Relaxed point defects in ZrN3GaZn (P63mc)

Each is one defect in a periodic cell, named by the atoms that it adds and removes. Nearby atoms may have rearranged, and its site needn't be the most stable one. Unless it was free, the lattice is the bulk crystal's, which may come from another functional.

Ga in place of one N atom (Ga19N53Zn18Zr18, charge +2), loosely relaxed in r2SCAN:
108
Lattice="9.7309 0 0 4.8655 8.4272 0 0 0 15.7991" pbc="T T T"
Zr 0.042 0.031 0.017
Zr 3.281 0.028 0.028
Zr 6.52 0.03 0.038
Zr 1.667 2.845 0.014
Zr 4.902 2.837 0.031
Zr 8.145 2.846 0.018
Zr 3.28 5.65 0.027
Zr 6.524 5.648 0.018
Zr 9.763 5.651 0.026
N 3.26 1.887 1.061
N 6.517 1.888 1.079
N 9.748 1.889 1.063
N 4.885 4.698 1.056
N 8.123 4.697 1.053
N 11.372 4.699 1.054
N 6.503 7.504 1.055
N 9.748 7.504 1.062
N 12.999 7.516 1.076
Ga 3.311 1.924 3.005
Ga 6.525 1.956 3.014
Ga 9.835 1.963 2.961
Ga 4.908 4.718 3.011
Ga 8.136 4.738 2.995
Ga 11.418 4.739 3
Ga 6.53 7.504 2.996
Ga 9.775 7.533 3.007
Ga 13.055 7.502 3.011
N 1.688 0.966 3.606
N 4.93 0.973 3.627
N 3.288 3.786 3.602
N 6.532 3.8 3.621
N 9.781 3.832 3.588
N 4.921 6.583 3.625
N 8.158 6.602 3.615
N 11.405 6.618 3.625
N 8.205 1.002 3.716
Zn 7.4 0.504 5.43
Zn 1.871 0.66 5.533
Zn 3.249 3.752 5.531
Zn 9.628 4.019 5.542
Zn 4.77 0.924 5.566
Zn 6.488 3.764 5.555
Zn 4.878 6.548 5.56
Zn 11.277 6.464 5.562
Zn 8.151 6.562 5.556
Ga 9.476 1.678 5.658
N 3.226 1.86 6.572
N 6.456 1.858 6.591
N 4.85 4.669 6.601
N 11.338 4.682 6.584
N 8.071 4.776 6.633
N 6.554 7.401 6.638
N 12.933 7.443 6.611
N 9.744 7.501 6.641
Zr 1.641 2.817 7.92
Zr 4.836 2.78 7.918
Zr 6.467 5.598 7.919
Zr 12.939 5.595 7.915
Zr 8.017 2.831 7.959
Zr 9.686 5.597 7.994
Zr 4.839 8.325 7.973
Zr 8.079 8.382 8.007
Zr 11.302 8.387 8.052
N 1.573 0.943 8.925
N 8.137 0.949 8.922
N 3.184 3.697 8.943
N 9.715 3.692 8.924
N 4.845 0.942 8.992
N 6.461 3.71 8.966
N 4.832 6.528 8.971
N 8.093 6.539 9.008
N 11.349 6.527 8.994
Ga 1.607 0.934 10.926
Ga 8.111 0.935 10.93
Ga 3.227 3.732 10.942
Ga 9.723 3.728 10.925
Ga 4.857 0.931 10.97
Ga 6.48 3.733 10.957
Ga 4.855 6.548 10.958
Ga 8.102 6.547 10.973
Ga 11.346 6.544 10.97
N 3.229 1.864 11.51
N 6.488 1.862 11.514
N 9.724 1.865 11.506
N 4.852 4.669 11.504
N 8.105 4.666 11.512
N 11.341 4.667 11.51
N 6.475 7.49 11.511
N 9.726 7.485 11.532
N 12.968 7.491 11.514
Zn 3.245 1.872 13.457
Zn 6.498 1.867 13.463
Zn 9.735 1.875 13.453
Zn 4.865 4.68 13.458
Zn 8.118 4.681 13.459
Zn 11.353 4.683 13.458
Zn 6.491 7.5 13.457
Zn 9.741 7.497 13.473
Zn 12.976 7.501 13.461
N 1.629 0.942 14.49
N 4.874 0.942 14.498
N 8.116 0.94 14.498
N 3.252 3.748 14.492
N 6.492 3.744 14.491
N 9.739 3.746 14.489
N 4.87 6.56 14.489
N 8.115 6.56 14.486
N 11.362 6.56 14.496

Ga in place of one N atom (Ga19N53Zn18Zr18, charge +4), loosely relaxed in r2SCAN:
108
Lattice="9.7309 0 0 4.8655 8.4272 0 0 0 15.7991" pbc="T T T"
Zr 3.271 0.012 0.055
Zr 6.5 0.012 0.051
Zr 1.651 2.831 0.102
Zr 4.882 2.829 0.066
Zr 8.112 2.832 0.102
Zr 3.264 5.631 0.066
Zr 6.502 5.631 0.064
Zr 9.751 5.644 0.057
Zr 4.883 8.425 0.103
N 3.242 1.866 1.077
N 6.49 1.867 1.076
N 9.731 1.873 1.077
N 4.866 4.682 1.075
N 8.115 4.685 1.076
N 11.346 4.685 1.078
N 6.492 7.495 1.076
N 9.731 7.491 1.078
N 12.971 7.496 1.076
Ga 3.251 1.874 3.036
Ga 6.489 1.874 3.034
Ga 9.735 1.876 3.035
Ga 4.87 4.685 3.017
Ga 8.113 4.689 3.034
Ga 11.357 4.689 3.036
Ga 6.494 7.492 3.033
Ga 9.735 7.494 3.043
Ga 12.975 7.493 3.034
N 1.628 0.938 3.609
N 4.87 0.938 3.639
N 8.112 0.939 3.608
N 3.25 3.75 3.617
N 6.489 3.75 3.615
N 9.735 3.751 3.609
N 4.87 6.556 3.614
N 8.114 6.558 3.636
N 11.356 6.559 3.638
Zn 1.649 0.922 5.516
Zn 8.086 0.924 5.516
Zn 3.303 3.781 5.528
Zn 6.437 3.782 5.525
Zn 9.731 3.776 5.516
Zn 4.871 6.492 5.525
Zn 4.874 0.951 5.562
Zn 8.101 6.554 5.559
Zn 11.372 6.558 5.561
N 3.25 1.865 6.633
N 6.489 1.863 6.627
N 9.737 1.878 6.592
N 4.871 4.686 6.632
N 8.12 4.69 6.629
N 11.349 4.691 6.633
N 6.5 7.498 6.628
N 12.966 7.499 6.627
N 9.73 7.489 6.698
Zr 1.667 2.832 7.768
Zr 8.047 2.831 7.774
Zr 4.856 8.358 7.774
Zr 4.856 2.809 7.981
Zr 3.241 5.606 7.982
Zr 6.473 5.607 7.984
Zr 9.722 5.633 7.954
Zr 8.119 8.408 7.962
Zr 11.325 8.409 7.977
N 4.864 0.93 9.004
N 8.184 0.979 9.05
N 3.218 3.73 8.967
N 6.514 3.73 8.967
N 4.866 6.584 8.967
N 8.118 6.558 9.006
N 11.346 6.555 9.004
N 1.543 0.979 9.058
N 9.73 3.653 9.061
Ga 9.729 1.87 9.977
Ga 3.256 3.753 10.93
Ga 6.471 3.754 10.931
Ga 4.865 6.534 10.931
Ga 1.957 0.737 10.982
Ga 7.783 0.747 10.989
Ga 4.864 0.924 10.972
Ga 9.727 4.145 10.974
Ga 8.109 6.555 10.974
Ga 11.344 6.558 10.972
N 4.862 4.679 11.521
N 3.287 1.9 11.576
N 6.437 1.901 11.574
N 8.059 4.707 11.576
N 11.398 4.705 11.576
N 6.484 7.433 11.575
N 12.974 7.432 11.574
N 9.727 7.487 11.551
Zn 3.251 1.893 13.539
Zn 6.469 1.893 13.538
Zn 4.861 4.678 13.486
Zn 8.08 4.677 13.537
Zn 11.373 4.675 13.539
Zn 6.47 7.463 13.536
Zn 9.726 7.486 13.511
Zn 12.984 7.461 13.537
Zn 9.725 1.866 13.638
N 1.6 0.934 14.46
N 4.857 0.926 14.512
N 8.11 0.932 14.461
N 3.24 3.739 14.518
N 6.473 3.739 14.516
N 9.722 3.721 14.458
N 4.856 6.54 14.516
N 8.103 6.547 14.511
N 11.342 6.547 14.511

Ga in place of one N atom (Ga19N53Zn18Zr18, charge -2), loosely relaxed in r2SCAN:
108
Lattice="9.7309 0 0 4.8655 8.4272 0 0 0 15.7991" pbc="T T T"
Zr 0.015 0.022 0.047
Zr 3.259 0.015 0.027
Zr 6.504 0.015 0.026
Zr 1.631 2.82 0.043
Zr 4.881 2.826 0.018
Zr 8.132 2.82 0.047
Zr 3.261 5.631 0.019
Zr 6.5 5.631 0.02
Zr 9.747 5.634 0.027
N 3.249 1.875 1.04
N 6.478 1.875 1.039
N 8.102 4.687 1.04
N 11.357 4.686 1.04
N 6.488 7.482 1.04
N 9.729 7.49 1.049
N 12.971 7.482 1.04
N 9.728 1.871 1.09
N 4.863 4.681 1.053
Ga 3.26 1.883 3.006
Ga 6.478 1.882 3.006
Ga 4.87 4.686 3.029
Ga 8.103 4.695 3.007
Ga 11.368 4.695 3.007
Ga 6.494 7.482 3.007
Ga 9.736 7.496 3.018
Ga 12.976 7.482 3.007
Ga 9.734 1.877 3.123
N 1.677 0.911 3.555
N 4.87 0.941 3.596
N 8.061 0.911 3.555
N 3.249 3.75 3.611
N 6.49 3.751 3.607
N 9.735 3.809 3.555
N 4.87 6.557 3.606
N 8.116 6.561 3.595
N 11.357 6.559 3.597
Zn 1.912 0.787 5.524
Zn 7.831 0.784 5.526
Zn 9.741 4.073 5.524
Zn 4.872 0.931 5.56
Zn 3.25 3.752 5.579
Zn 6.487 3.757 5.574
Zn 4.874 6.553 5.572
Zn 8.14 6.574 5.56
Zn 11.347 6.568 5.561
Ga 9.735 1.877 6.083
N 3.341 1.87 6.608
N 6.402 1.88 6.605
N 4.874 4.69 6.596
N 8.08 4.779 6.597
N 11.394 4.774 6.605
N 6.552 7.42 6.596
N 12.936 7.419 6.602
N 9.745 7.504 6.588
Zr 8.096 2.796 7.865
Zr 11.34 2.796 7.872
Zr 14.584 8.416 7.863
Zr 4.853 2.792 7.974
Zr 6.474 5.605 7.966
Zr 9.716 5.598 7.963
Zr 12.961 5.607 7.971
Zr 8.089 8.414 7.962
Zr 11.34 8.413 7.962
N 1.645 0.926 8.959
N 4.868 0.922 9.001
N 8.088 0.924 8.953
N 6.477 3.747 8.992
N 3.261 3.755 8.99
N 9.733 3.769 8.96
N 4.862 6.548 8.992
N 8.118 6.559 8.997
N 11.343 6.563 9
Ga 1.618 0.93 10.892
Ga 4.86 0.932 10.935
Ga 8.102 0.93 10.886
Ga 3.24 3.742 10.92
Ga 6.48 3.741 10.919
Ga 9.725 3.742 10.893
Ga 4.859 6.548 10.918
Ga 8.103 6.549 10.934
Ga 11.348 6.549 10.934
N 3.234 1.867 11.527
N 6.486 1.867 11.526
N 9.725 1.867 11.507
N 4.859 4.677 11.536
N 8.106 4.674 11.527
N 11.344 4.674 11.527
N 6.48 7.489 11.527
N 9.725 7.485 11.535
N 12.97 7.49 11.526
Zn 9.723 1.866 13.44
Zn 3.228 1.869 13.455
Zn 6.492 1.87 13.454
Zn 4.859 4.677 13.456
Zn 8.104 4.667 13.455
Zn 11.343 4.667 13.455
Zn 6.474 7.49 13.454
Zn 9.723 7.484 13.46
Zn 12.975 7.492 13.453
N 1.607 0.93 14.5
N 4.856 0.927 14.492
N 8.104 0.93 14.5
N 3.231 3.736 14.492
N 6.482 3.736 14.491
N 9.721 3.731 14.5
N 4.857 6.549 14.491
N 8.101 6.547 14.492
N 11.342 6.547 14.492

Ga in place of one N atom (Ga19N53Zn18Zr18, charge +3, atomic moments summing to 0.7 μB), relaxed in r2SCAN:
108
Lattice="9.7309 0 0 4.8655 8.4272 0 0 0 15.7991" pbc="T T T"
Zr 0.017 0.009 0.091
Zr 3.271 0.016 0.055
Zr 6.499 0.017 0.051
Zr 1.648 2.834 0.096
Zr 4.882 2.833 0.069
Zr 8.116 2.835 0.097
Zr 3.264 5.637 0.068
Zr 6.502 5.638 0.067
Zr 9.75 5.647 0.058
N 3.241 1.871 1.078
N 6.49 1.873 1.077
N 9.731 1.877 1.078
N 4.866 4.688 1.078
N 8.114 4.689 1.078
N 11.347 4.689 1.079
N 6.49 7.502 1.074
N 9.731 7.499 1.076
N 12.973 7.503 1.074
Ga 3.25 1.873 3.042
Ga 6.488 1.873 3.04
Ga 9.734 1.874 3.042
Ga 4.869 4.685 3.026
Ga 8.113 4.687 3.04
Ga 11.356 4.687 3.042
Ga 6.494 7.491 3.036
Ga 9.734 7.493 3.045
Ga 12.975 7.492 3.036
N 1.628 0.937 3.612
N 4.869 0.937 3.637
N 8.111 0.937 3.611
N 3.249 3.748 3.621
N 6.489 3.748 3.62
N 9.734 3.749 3.614
N 4.869 6.555 3.613
N 8.113 6.556 3.632
N 11.355 6.557 3.632
Zn 1.648 0.905 5.528
Zn 8.084 0.907 5.527
Zn 3.299 3.768 5.54
Zn 6.438 3.767 5.54
Zn 9.73 3.758 5.53
Zn 4.867 6.494 5.533
Zn 4.874 0.931 5.568
Zn 8.103 6.543 5.562
Zn 11.366 6.548 5.563
N 3.25 1.855 6.622
N 6.488 1.85 6.618
N 9.734 1.861 6.581
N 4.868 4.677 6.62
N 8.121 4.676 6.625
N 11.348 4.677 6.622
N 6.502 7.472 6.608
N 12.964 7.476 6.604
N 9.732 7.469 6.663
Zr 1.668 2.829 7.781
Zr 8.052 2.829 7.787
Zr 4.862 8.367 7.778
Zr 4.857 2.8 7.978
Zr 3.242 5.607 7.97
Zr 6.475 5.609 7.966
Zr 9.724 5.631 7.956
Zr 8.119 8.406 7.963
Zr 11.327 8.404 7.975
N 4.867 0.943 9.014
N 3.218 3.733 8.971
N 6.515 3.735 8.968
N 4.868 6.585 8.968
N 8.115 6.558 9.01
N 11.351 6.554 9.009
N 1.53 0.976 9.066
N 8.195 0.98 9.062
N 9.728 3.648 9.073
Ga 9.732 1.87 9.997
Ga 3.256 3.761 10.922
Ga 6.472 3.764 10.921
Ga 4.867 6.539 10.918
Ga 1.963 0.737 10.971
Ga 7.77 0.743 10.975
Ga 4.865 0.934 10.964
Ga 9.725 4.106 11.012
Ga 8.111 6.558 10.964
Ga 11.342 6.559 10.964
N 4.862 4.684 11.523
N 3.287 1.905 11.577
N 6.44 1.908 11.577
N 8.052 4.72 11.581
N 11.402 4.717 11.58
N 6.486 7.434 11.578
N 12.976 7.435 11.576
N 9.728 7.496 11.554
Zn 3.249 1.899 13.534
Zn 6.472 1.899 13.533
Zn 4.861 4.683 13.481
Zn 8.076 4.686 13.534
Zn 11.376 4.684 13.536
Zn 6.469 7.47 13.531
Zn 9.727 7.491 13.507
Zn 12.985 7.469 13.532
Zn 9.724 1.886 13.59
N 1.595 0.945 14.458
N 4.857 0.933 14.514
N 8.114 0.942 14.462
N 3.24 3.745 14.521
N 6.473 3.745 14.52
N 9.722 3.733 14.472
N 4.857 6.544 14.517
N 8.102 6.555 14.516
N 11.344 6.554 14.516

Ga in place of one N atom (Ga19N53Zn18Zr18, charge +1, atomic moments summing to 0.7 μB), loosely relaxed in r2SCAN:
108
Lattice="9.7309 0 0 4.8655 8.4272 0 0 0 15.7991" pbc="T T T"
Zr 0.027 0.023 0.026
Zr 3.271 0.021 0.024
Zr 6.516 0.023 0.031
Zr 1.652 2.83 0.026
Zr 4.896 2.83 0.024
Zr 8.136 2.828 0.028
Zr 3.273 5.641 0.024
Zr 6.51 5.636 0.016
Zr 9.756 5.639 0.025
N 8.112 4.686 1.049
N 6.493 7.491 1.048
N 3.255 1.879 1.051
N 6.498 1.878 1.064
N 9.739 1.877 1.076
N 4.873 4.686 1.055
N 11.364 4.688 1.051
N 9.74 7.495 1.052
N 12.985 7.497 1.063
Ga 3.289 1.899 3.003
Ga 6.504 1.915 3.011
Ga 9.784 1.906 3.016
Ga 4.887 4.697 3.017
Ga 8.115 4.708 3
Ga 11.394 4.713 3.004
Ga 6.51 7.486 2.998
Ga 9.755 7.509 3.007
Ga 13.017 7.488 3.011
N 1.68 0.934 3.587
N 4.901 0.951 3.611
N 8.14 0.957 3.636
N 3.267 3.763 3.605
N 6.51 3.77 3.617
N 9.755 3.8 3.589
N 4.896 6.566 3.617
N 8.137 6.574 3.606
N 11.38 6.583 3.612
Zn 1.918 0.727 5.523
Zn 7.656 0.673 5.505
Zn 3.263 3.76 5.542
Zn 9.699 4.099 5.532
Zn 4.841 0.923 5.557
Zn 6.502 3.766 5.559
Zn 11.323 6.546 5.557
Zn 4.887 6.563 5.56
Zn 8.142 6.576 5.552
Ga 9.657 1.825 5.939
N 3.294 1.865 6.586
N 6.434 1.87 6.609
N 4.863 4.684 6.596
N 11.368 4.741 6.592
N 8.08 4.78 6.618
N 6.552 7.422 6.622
N 12.938 7.445 6.614
N 9.743 7.504 6.634
Zr 1.638 2.818 7.898
Zr 4.835 2.777 7.917
Zr 6.47 5.603 7.915
Zr 12.934 5.601 7.915
Zr 8.027 2.824 7.962
Zr 9.691 5.606 7.987
Zr 4.835 8.342 7.965
Zr 8.082 8.396 7.987
Zr 11.307 8.397 8.019
N 1.579 0.953 8.928
N 8.129 0.95 8.94
N 3.199 3.716 8.941
N 9.725 3.703 8.929
N 4.851 0.937 8.995
N 6.462 3.733 8.967
N 4.844 6.536 8.968
N 11.344 6.543 8.995
N 8.1 6.552 9.002
Ga 1.605 0.934 10.917
Ga 8.106 0.933 10.927
Ga 3.224 3.732 10.925
Ga 6.477 3.736 10.942
Ga 9.722 3.73 10.918
Ga 4.854 6.547 10.941
Ga 4.855 0.93 10.96
Ga 8.101 6.548 10.962
Ga 11.343 6.545 10.96
N 3.226 1.865 11.511
N 6.483 1.865 11.515
N 9.722 1.866 11.509
N 4.848 4.669 11.503
N 8.102 4.667 11.513
N 11.339 4.668 11.512
N 6.472 7.489 11.511
N 9.723 7.484 11.532
N 12.967 7.489 11.514
Zn 3.235 1.869 13.456
Zn 6.491 1.866 13.459
Zn 9.729 1.869 13.453
Zn 4.856 4.675 13.452
Zn 8.112 4.672 13.457
Zn 11.347 4.673 13.457
Zn 6.483 7.494 13.454
Zn 9.732 7.488 13.469
Zn 12.973 7.492 13.458
N 1.617 0.932 14.491
N 4.865 0.932 14.491
N 8.109 0.932 14.492
N 3.241 3.74 14.489
N 6.485 3.738 14.485
N 9.728 3.736 14.491
N 8.106 6.55 14.487
N 4.862 6.551 14.484
N 11.353 6.55 14.492

Ga in place of one N atom (Ga19N53Zn18Zr18, charge -1, atomic moments summing to 0.6 μB), loosely relaxed in r2SCAN:
108
Lattice="9.7309 0 0 4.8655 8.4272 0 0 0 15.7991" pbc="T T T"
Zr 0.015 0.018 0.041
Zr 3.259 0.014 0.026
Zr 6.504 0.015 0.024
Zr 1.634 2.822 0.04
Zr 4.88 2.826 0.019
Zr 8.128 2.821 0.041
Zr 3.261 5.631 0.019
Zr 6.5 5.63 0.02
Zr 9.747 5.632 0.026
N 3.247 1.875 1.044
N 6.479 1.874 1.042
N 8.102 4.684 1.044
N 11.356 4.685 1.044
N 6.486 7.484 1.044
N 9.729 7.49 1.049
N 12.972 7.484 1.043
N 9.728 1.871 1.081
N 4.863 4.681 1.054
Ga 3.258 1.883 3.008
Ga 6.479 1.882 3.006
Ga 4.869 4.686 3.026
Ga 8.103 4.693 3.008
Ga 11.367 4.692 3.008
Ga 6.492 7.483 3.008
Ga 9.735 7.496 3.015
Ga 12.976 7.482 3.007
Ga 9.732 1.875 3.085
N 1.667 0.916 3.57
N 4.869 0.94 3.599
N 8.068 0.915 3.565
N 3.248 3.75 3.611
N 6.491 3.75 3.608
N 9.734 3.797 3.571
N 4.869 6.558 3.606
N 8.116 6.56 3.598
N 11.355 6.559 3.599
Zn 1.919 0.781 5.532
Zn 7.828 0.78 5.531
Zn 9.74 4.086 5.531
Zn 4.872 0.932 5.557
Zn 3.248 3.751 5.57
Zn 6.493 3.755 5.566
Zn 4.874 6.56 5.564
Zn 8.138 6.574 5.557
Zn 11.348 6.57 5.557
Ga 9.736 1.879 6.074
N 3.339 1.869 6.611
N 6.405 1.877 6.611
N 4.874 4.691 6.59
N 8.086 4.78 6.6
N 11.391 4.774 6.607
N 6.556 7.427 6.6
N 12.933 7.425 6.608
N 9.745 7.504 6.604
Zr 1.632 2.809 7.915
Zr 4.851 2.789 7.946
Zr 8.07 2.809 7.905
Zr 6.477 5.607 7.941
Zr 12.957 5.606 7.943
Zr 4.851 8.384 7.904
Zr 9.716 5.607 7.972
Zr 8.097 8.41 7.97
Zr 11.331 8.408 7.966
N 8.116 0.939 8.947
N 1.622 0.936 8.954
N 4.867 0.926 8.997
N 6.479 3.75 8.975
N 9.732 3.746 8.956
N 3.258 3.753 8.974
N 4.865 6.546 8.976
N 8.116 6.558 8.997
N 11.346 6.56 8.996
Ga 1.615 0.932 10.906
Ga 4.86 0.931 10.94
Ga 8.106 0.933 10.9
Ga 3.238 3.741 10.92
Ga 6.484 3.74 10.917
Ga 9.726 3.739 10.906
Ga 8.104 6.549 10.941
Ga 11.347 6.55 10.94
Ga 4.861 6.551 10.917
N 3.234 1.868 11.521
N 6.487 1.868 11.519
N 9.725 1.867 11.511
N 4.86 4.677 11.517
N 8.106 4.673 11.522
N 11.345 4.673 11.522
N 6.48 7.489 11.521
N 9.726 7.486 11.533
N 12.972 7.49 11.519
Zn 9.724 1.867 13.448
Zn 3.23 1.869 13.455
Zn 6.489 1.87 13.453
Zn 4.86 4.677 13.45
Zn 8.103 4.669 13.456
Zn 11.344 4.669 13.456
Zn 6.476 7.489 13.455
Zn 9.723 7.484 13.463
Zn 12.974 7.491 13.453
N 1.609 0.929 14.497
N 4.856 0.927 14.49
N 8.103 0.929 14.495
N 3.233 3.736 14.489
N 6.479 3.736 14.489
N 9.721 3.732 14.497
N 4.857 6.547 14.488
N 8.1 6.546 14.49
N 11.343 6.546 14.49

Ga in place of one Zn atom (Ga19N54Zn17Zr18, charge +1), loosely relaxed in r2SCAN:
108
Lattice="9.7309 0 0 4.8655 8.4272 0 0 0 15.7991" pbc="T T T"
Zr 3.27 0.013 0.023
Zr 6.503 0.015 0.015
Zr 4.881 2.83 0.046
Zr 3.266 5.63 0.045
Zr 6.501 5.631 0.042
Zr 9.748 5.643 0.026
Zr 0.018 0.002 0.102
Zr 1.649 2.828 0.097
Zr 8.113 2.831 0.1
N 9.733 7.492 1.042
N 3.241 1.856 1.065
N 6.49 1.858 1.063
N 9.729 1.872 1.088
N 4.864 4.681 1.071
N 8.119 4.687 1.065
N 11.337 4.687 1.065
N 6.498 7.498 1.064
N 12.963 7.5 1.062
Ga 3.249 1.874 3.049
Ga 6.493 1.874 3.046
Ga 4.871 4.686 3.047
Ga 8.116 4.688 3.049
Ga 11.356 4.687 3.049
Ga 6.496 7.497 3.048
Ga 9.737 7.496 3.031
Ga 12.978 7.497 3.046
Ga 9.736 1.877 3.065
N 1.629 0.94 3.626
N 4.872 0.939 3.616
N 8.113 0.94 3.624
N 3.248 3.749 3.618
N 6.494 3.749 3.618
N 9.736 3.752 3.625
N 4.872 6.561 3.618
N 8.118 6.561 3.616
N 11.356 6.561 3.615
Zn 1.633 0.944 5.572
Zn 4.875 0.941 5.567
Zn 8.118 0.943 5.571
Zn 3.252 3.751 5.567
Zn 6.497 3.751 5.566
Zn 9.74 3.753 5.572
Zn 4.874 6.562 5.567
Zn 8.121 6.563 5.567
Zn 11.36 6.563 5.566
N 3.254 1.881 6.6
N 6.501 1.881 6.599
N 9.742 1.882 6.603
N 4.876 4.691 6.596
N 8.122 4.69 6.599
N 11.362 4.691 6.6
N 6.499 7.502 6.601
N 9.743 7.5 6.602
N 12.985 7.502 6.6
Zr 4.85 2.792 7.936
Zr 8.092 2.793 7.94
Zr 11.337 2.793 7.94
Zr 6.473 5.601 7.935
Zr 9.714 5.6 7.94
Zr 12.957 5.602 7.935
Zr 8.094 8.412 7.94
Zr 11.335 8.413 7.94
Zr 14.579 8.412 7.938
N 1.618 0.938 8.982
N 4.867 0.937 8.967
N 8.116 0.939 8.982
N 3.247 3.745 8.964
N 6.489 3.745 8.965
N 9.733 3.739 8.982
N 4.868 6.554 8.963
N 8.111 6.555 8.966
N 11.355 6.555 8.965
Ga 1.629 0.92 10.933
Ga 4.859 0.931 10.926
Ga 8.085 0.919 10.933
Ga 3.24 3.741 10.922
Ga 6.479 3.741 10.924
Ga 9.724 3.755 10.933
Ga 4.859 6.544 10.922
Ga 8.103 6.547 10.926
Ga 11.346 6.547 10.925
N 3.236 1.869 11.52
N 6.479 1.87 11.521
N 4.859 4.674 11.523
N 8.1 4.674 11.523
N 11.349 4.673 11.522
N 6.478 7.481 11.521
N 9.725 7.484 11.512
N 12.97 7.48 11.52
N 9.722 1.864 11.598
Zn 9.724 7.483 13.445
Zn 3.243 1.883 13.458
Zn 6.465 1.884 13.458
Ga 9.721 1.862 13.503
Zn 4.857 4.673 13.462
Zn 8.082 4.674 13.462
Zn 11.367 4.673 13.46
Zn 6.471 7.462 13.459
Zn 12.98 7.461 13.458
N 1.55 0.962 14.442
N 8.156 0.958 14.443
N 9.721 3.658 14.442
N 4.855 0.926 14.496
N 3.233 3.734 14.518
N 6.477 3.734 14.518
N 4.855 6.545 14.516
N 8.099 6.545 14.494
N 11.341 6.544 14.497

Ga in place of one Zr atom (Ga19N54Zn18Zr17, charge -1), loosely relaxed in r2SCAN:
108
Lattice="9.7309 0 0 4.8655 8.4272 0 0 0 15.7991" pbc="T T T"
Zr 3.214 0.021 -0.001
Zr 6.538 0.023 0.003
Zr 1.623 2.779 0
Zr 4.882 2.822 0.036
Zr 8.141 2.781 0.003
Zr 3.278 5.663 0.003
Zr 6.475 5.668 -0.001
Zr 9.745 5.631 0.059
Ga 9.732 0.008 0.462
N 8.095 4.673 1.047
N 11.366 4.672 1.048
N 9.729 7.509 1.047
N 9.731 1.847 1.087
N 3.238 1.87 1.061
N 6.49 1.87 1.062
N 4.863 4.688 1.058
N 6.458 7.508 1.086
N 13.003 7.509 1.09
Ga 3.248 1.877 3.015
Ga 6.496 1.878 3.017
Ga 9.738 1.883 3.031
Ga 4.871 4.691 3.014
Ga 8.111 4.685 3.003
Ga 11.363 4.685 3.004
Ga 6.498 7.496 3.031
Ga 9.736 7.502 3.003
Ga 12.977 7.495 3.036
N 1.631 0.944 3.631
N 4.872 0.943 3.617
N 8.114 0.944 3.631
N 3.251 3.751 3.616
N 6.493 3.752 3.617
N 9.737 3.757 3.615
N 4.873 6.559 3.63
N 8.12 6.558 3.615
N 11.354 6.558 3.614
Zn 1.637 0.946 5.566
Zn 4.875 0.942 5.557
Zn 8.116 0.946 5.566
Zn 3.251 3.754 5.557
Zn 6.499 3.754 5.557
Zn 9.741 3.761 5.556
Zn 4.877 6.56 5.565
Zn 8.123 6.56 5.556
Zn 11.355 6.558 5.555
N 3.256 1.884 6.602
N 6.499 1.884 6.602
N 9.743 1.887 6.604
N 4.877 4.693 6.602
N 8.124 4.694 6.602
N 11.362 4.694 6.602
N 6.502 7.501 6.606
N 9.743 7.499 6.602
N 12.983 7.5 6.604
Zr 4.851 2.794 7.935
Zr 8.094 2.798 7.942
Zr 11.337 2.799 7.941
Zr 6.476 5.601 7.942
Zr 12.955 5.602 7.941
Zr 8.099 8.412 7.943
Zr 11.335 8.412 7.941
Zr 14.579 8.414 7.941
Zr 9.716 5.603 7.952
N 1.626 0.938 8.965
N 4.87 0.94 8.964
N 8.111 0.939 8.966
N 3.248 3.747 8.963
N 6.49 3.747 8.963
N 9.734 3.745 8.975
N 4.869 6.556 8.964
N 8.111 6.558 8.976
N 11.358 6.558 8.974
Ga 1.617 0.932 10.942
Ga 4.861 0.933 10.934
Ga 8.106 0.933 10.943
Ga 3.239 3.743 10.932
Ga 6.484 3.743 10.932
Ga 4.862 6.552 10.943
Ga 9.727 3.736 10.956
Ga 8.1 6.554 10.957
Ga 11.354 6.554 10.955
N 3.243 1.871 11.505
N 6.48 1.872 11.506
N 9.727 1.864 11.529
N 4.862 4.674 11.505
N 8.104 4.677 11.523
N 11.35 4.678 11.524
N 6.478 7.49 11.53
N 9.727 7.489 11.523
N 12.974 7.49 11.529
Zn 9.733 1.767 13.501
Zn 3.247 1.876 13.455
Zn 6.477 1.876 13.456
Zn 4.861 4.667 13.455
Zn 8.1 4.675 13.476
Zn 11.347 4.678 13.477
Zn 6.393 7.547 13.5
Zn 9.726 7.486 13.476
Zn 13.054 7.537 13.498
N 4.861 0.931 14.491
N 8.074 0.949 14.466
N 1.65 0.952 14.467
N 3.24 3.739 14.491
N 6.474 3.735 14.486
N 9.72 3.735 14.497
N 4.86 6.509 14.463
N 8.099 6.547 14.497
N 11.347 6.549 14.5
